Relaxed structures: P-4m2 HgCdTe2(001) [zincblende (100)] on Fm-3m Mg2Si(110)

4 cells of HgCdTe2(001) on 3 of Mg2Si(110), with [1-10] along [001]; the film is strained by +2.9% and −3.0% in the plane and +0.2% along its normal. The learned potential PET-MAD placed the film on the substrate, for up to three pairs of terminations. DFT then relaxed up to 6 Å on each side of the interface, with the rest of the substrate held and the rest of the film rigid, and the same atoms of each slab alone.

The strained slab of P-4m2 HgCdTe2(001) [zincblende (100)] alone (16 Cd, 16 Hg and 32 Te atoms), relaxed in r2SCAN+rVV10:
64
Lattice="0 6.3218 0 -13.4105 0 0 0 0 38.4" pbc="T T F"
Hg -10.636 4.713 7.532
Hg -3.924 4.719 7.532
Te -12.525 0.226 7.647
Te -5.82 0.226 7.647
Te -8.731 2.891 7.638
Te -2.026 2.891 7.638
Cd -7.275 4.717 9.322
Cd -0.57 4.717 9.322
Cd -10.624 1.561 9.364
Cd -3.918 1.56 9.364
Te -12.303 3.154 10.979
Te -5.598 3.154 10.979
Te -8.951 6.282 10.98
Te -2.246 6.282 10.98
Hg -7.279 1.562 12.628
Hg -0.574 1.562 12.628
Hg -10.632 4.723 12.628
Hg -3.927 4.723 12.628
Te -8.956 3.142 14.278
Te -2.25 3.142 14.278
Te -12.308 6.303 14.278
Te -5.603 6.303 14.278
Cd -10.632 1.562 15.913
Cd -3.927 1.562 15.913
Cd -7.279 4.723 15.913
Cd -0.574 4.723 15.913
Te -12.308 3.142 17.549
Te -5.603 3.142 17.549
Te -8.956 6.303 17.549
Te -2.25 6.303 17.549
Hg -7.279 1.562 19.198
Hg -0.574 1.562 19.198
Hg -10.632 4.723 19.198
Hg -3.927 4.723 19.198
Te -8.956 3.142 20.847
Te -2.25 3.142 20.847
Te -12.308 6.303 20.847
Te -5.603 6.303 20.847
Cd -10.632 1.562 22.483
Cd -3.927 1.562 22.483
Cd -7.279 4.723 22.483
Cd -0.574 4.723 22.483
Te -12.308 3.142 24.118
Te -5.603 3.142 24.118
Te -8.956 6.303 24.118
Te -2.25 6.303 24.118
Hg -7.279 1.562 25.767
Hg -0.574 1.562 25.767
Hg -10.632 4.723 25.767
Hg -3.927 4.723 25.767
Te -8.956 3.127 27.416
Te -2.251 3.127 27.416
Te -12.312 6.32 27.415
Te -5.606 6.32 27.415
Cd -7.287 4.731 29.033
Cd -0.582 4.731 29.033
Cd -10.64 1.569 29.071
Cd -3.935 1.569 29.071
Te -12.09 3.4 30.751
Te -5.385 3.4 30.751
Te -9.181 6.065 30.756
Te -2.476 6.065 30.756
Hg -7.282 1.571 30.868
Hg -0.576 1.571 30.868
